Relaxed surfaces of Y2Ge2O7 (C2/m)

Miller indices refer to the conventional cell with roughly a = 7.0 Å, b = 9.2 Å, c = 5.0 Å, beta = 101.8°. A slab's termination, or an adsorbate's site, needn't be the most stable one. Unless it was free, the lattice is the bulk crystal's, which may come from another functional.

A (110) slab (4 Ge, 14 O and 4 Y atoms), relaxed in r2SCAN:
22
Lattice="4.9555 0 0 0.7346 5.7101 0 0 0 25.139" pbc="T T F"
O 2.152 2.116 7.639
O 4.453 5.286 8.026
Y 0.621 3.473 8.33
Ge 3.048 1.038 8.658
O 4.329 2.052 9.377
O 1.992 0.62 10.054
O 1.462 3.73 10.292
Ge 2.434 4.934 11.122
Y 5.103 2.186 11.5
O 3.83 4.179 11.833
O 0.736 0.125 12.274
O 3.485 1.478 12.865
O 1.125 3.134 13.306
Y 4.808 5.127 13.639
Ge 2.521 2.379 14.017
O 3.493 3.583 14.847
O 2.229 0.983 15.085
O 5.582 5.261 15.762
Ge 1.173 0.565 16.481
Y 4.335 3.84 16.809
O 0.502 2.028 17.113
O 2.804 5.197 17.5

A (20-1) slab (16 Ge, 56 O and 16 Y atoms), relaxed in r2SCAN with the first 34 atoms held:
88
Lattice="7.1008 0 0 -2.44 13.9904 0 0 0 27.7884" pbc="T T F"
O 4.823 1.915 12.114
O 3.603 8.91 12.114
Ge 3.489 3.036 12.187
Ge 2.269 10.031 12.187
Y -0.073 2.379 12.333
Y 3.524 6.658 12.333
Y -1.293 9.374 12.333
Y 2.304 13.654 12.333
Ge -0.038 6.001 12.479
Ge -1.258 12.996 12.479
O 6.949 0.128 12.552
O 5.729 7.123 12.552
O -0.415 4.434 13.163
O 1.441 6.642 13.163
O -1.635 11.429 13.163
O 0.221 13.637 13.163
O 3.199 3.281 13.894
O 1.979 10.276 13.894
O -0.289 2.127 14.625
O 3.736 6.915 14.625
O -1.509 9.122 14.625
O 2.516 13.91 14.625
O -0.552 6.434 15.236
O -1.772 13.429 15.236
Ge 6.435 0.56 15.309
Ge 5.215 7.555 15.309
Y -0.631 4.182 15.455
Y 1.653 6.898 15.455
Y -1.851 11.177 15.455
Y 0.433 13.893 15.455
Ge 2.908 3.525 15.601
Ge 1.688 10.52 15.601
O 1.574 4.646 15.675
O 0.354 11.642 15.675
O 5.583 0.31 7.893
O 1.919 0.188 8.646
O 5.998 5.126 8.582
O 0.765 7.295 8.611
O 1.803 4.506 8.724
O 0.601 11.478 8.674
O 4.824 11.801 8.651
Y 2.774 12.323 8.93
O 3.987 2.604 9.139
Ge 0.471 5.651 9.083
Ge -0.789 12.538 9.111
Ge 5.268 1.353 9.23
Y 1.702 2.177 9.221
Y 4.032 4.816 9.248
Y 0.536 9.299 9.239
O 2.753 9.673 9.179
Ge 3.914 8.669 9.881
O 6.709 2.112 9.986
O 3.657 6.979 10.06
O -1.554 9.138 10.078
O 4.675 0.01 10.243
O 0.508 5.578 10.873
O -0.732 12.435 10.895
O 2.651 11.549 11.447
O 2.007 2.457 11.453
O 3.872 4.61 11.486
O 0.824 9.31 11.485
O 2.526 2.008 16.342
O 4.353 4.247 16.303
O 1.305 8.946 16.303
O 3.17 11.099 16.335
O 5.909 1.121 16.893
O 4.669 7.978 16.916
O 0.502 13.547 17.545
O -0.369 4.418 17.71
O 1.52 6.577 17.729
O -1.531 11.445 17.802
Ge 1.263 4.888 17.907
Y 4.641 4.257 18.549
Y 1.145 8.741 18.54
O 2.424 3.883 18.61
O 1.19 10.952 18.649
Y 3.475 11.38 18.567
Ge -0.091 12.204 18.558
Ge 5.966 1.018 18.677
Ge 4.706 7.906 18.705
Y 2.403 1.233 18.858
O 0.353 1.756 19.137
O 4.576 2.078 19.114
O 3.374 9.05 19.065
O 3.258 13.368 19.143
O 4.412 6.261 19.177
O -0.821 8.431 19.207
O -0.406 13.246 19.895

A (132) slab (12 Ge, 42 O and 12 Y atoms), relaxed in r2SCAN with the first 22 atoms held:
66
Lattice="8.0612 0 0 3.3295 10.963 0 0 0 24.7546" pbc="T T F"
O 1.414 3.343 11.228
O 3.328 7.701 11.16
O 1.016 0.487 11.253
Ge 7.528 1.287 11.414
Y 2.979 1.712 11.355
O 6.312 0.033 11.5
Y 4.914 9.317 11.645
Ge 8.426 9.742 11.586
O 6.877 10.542 11.747
O 4.565 3.329 11.84
O 6.479 7.686 11.772
O 7.443 2.186 12.914
O 8.461 5.936 13.008
O 8.858 8.791 12.983
Y 2.362 7.161 13.11
Ge 6.911 6.736 13.169
Ge 4.48 4.227 13.341
O 5.695 5.481 13.255
Y 9.029 3.802 13.399
O 2.533 2.172 13.526
O 2.93 5.027 13.502
O 3.948 8.777 13.595
O 4.717 10.805 7.435
O 6 2.517 7.612
O 7.004 8.306 7.624
O 7.464 10.799 7.617
Y 8.159 1.549 8.04
Ge 5.981 9.77 7.986
Y 9.16 9.027 8.089
Ge 5.136 1.144 8.269
O 2.757 7.728 8.266
O 6.545 0.05 8.431
O 1.252 3.294 8.414
O 4.224 1.898 9.546
O 4.8 5.933 9.471
O 5.468 9.086 9.527
Ge 3.258 6.809 9.639
Y 6.732 7.17 9.631
Y 5.531 3.777 9.798
Ge 9.022 4.275 9.806
O 7.401 5.015 9.796
O 7.192 2.25 10.017
O 1.934 5.716 9.994
O 8.454 8.763 10.106
O 6.883 7.715 14.649
O 4.815 3.265 14.738
O 5.342 10.762 14.761
Ge 2.986 1.24 14.949
O 4.606 0.499 14.959
Y 6.476 1.738 14.956
Y 8.605 9.308 15.123
Ge 4.018 9.668 15.116
O 7.784 3.616 15.209
O 9.869 7.392 15.227
O 10.537 10.545 15.284
O 2.695 2.22 16.341
O 5.463 5.465 16.324
Ge 6.871 4.37 16.486
O 4.519 8.749 16.489
Y 3.848 3.965 16.715
Y 6.177 7.451 16.666
Ge 9.356 6.708 16.768
O 6.007 2.998 17.142
O 7.873 5.679 17.138
O 8.333 8.171 17.131
O 2.559 5.672 17.319

A (111) slab (8 Ge, 28 O and 8 Y atoms), relaxed in r2SCAN:
44
Lattice="5.7572 0 0 0.8637 8.0148 0 0 0 27.9292" pbc="T T F"
O 4.033 1.048 7.792
O 3.729 4.73 8.254
O 1.131 6.281 8.339
Y 5.132 3.059 8.399
Ge 5.981 7.814 8.58
O 0.572 1.019 8.808
O 1.381 3.517 9.081
Ge 2.261 5.054 9.129
Y 2.51 1.294 9.564
O 4.816 7.53 9.843
O 4.1 2.669 10.272
O 2.572 5.438 10.835
O 2.062 0.46 11.588
Y 4.364 6.62 11.715
Ge 4.455 3.095 11.921
O 5.344 4.595 11.94
O 5.503 1.891 12.602
O 6.357 7.062 12.661
Ge 0.761 0.461 12.758
Y 1.572 4.937 12.869
O 3.062 3.194 12.962
O 3.138 6.37 13.556
O 1.355 0.802 14.373
O 1.431 3.979 14.968
Y 2.92 2.236 15.06
Ge 3.731 6.712 15.172
O 3.893 0.111 15.268
O 4.747 5.281 15.327
O 4.906 2.578 15.989
Ge 5.795 4.078 16.009
Y 0.128 0.553 16.214
O 2.431 6.713 16.341
O 1.92 1.735 17.094
O 6.149 4.504 17.657
O 6.298 7.657 18.086
Y 1.982 5.879 18.365
Ge 2.231 2.118 18.8
O 3.112 3.656 18.848
O 3.92 6.154 19.121
Ge 5.133 7.373 19.349
Y 5.118 4.114 19.53
O 3.362 0.892 19.59
O 0.764 2.443 19.675
O 6.217 6.125 20.138
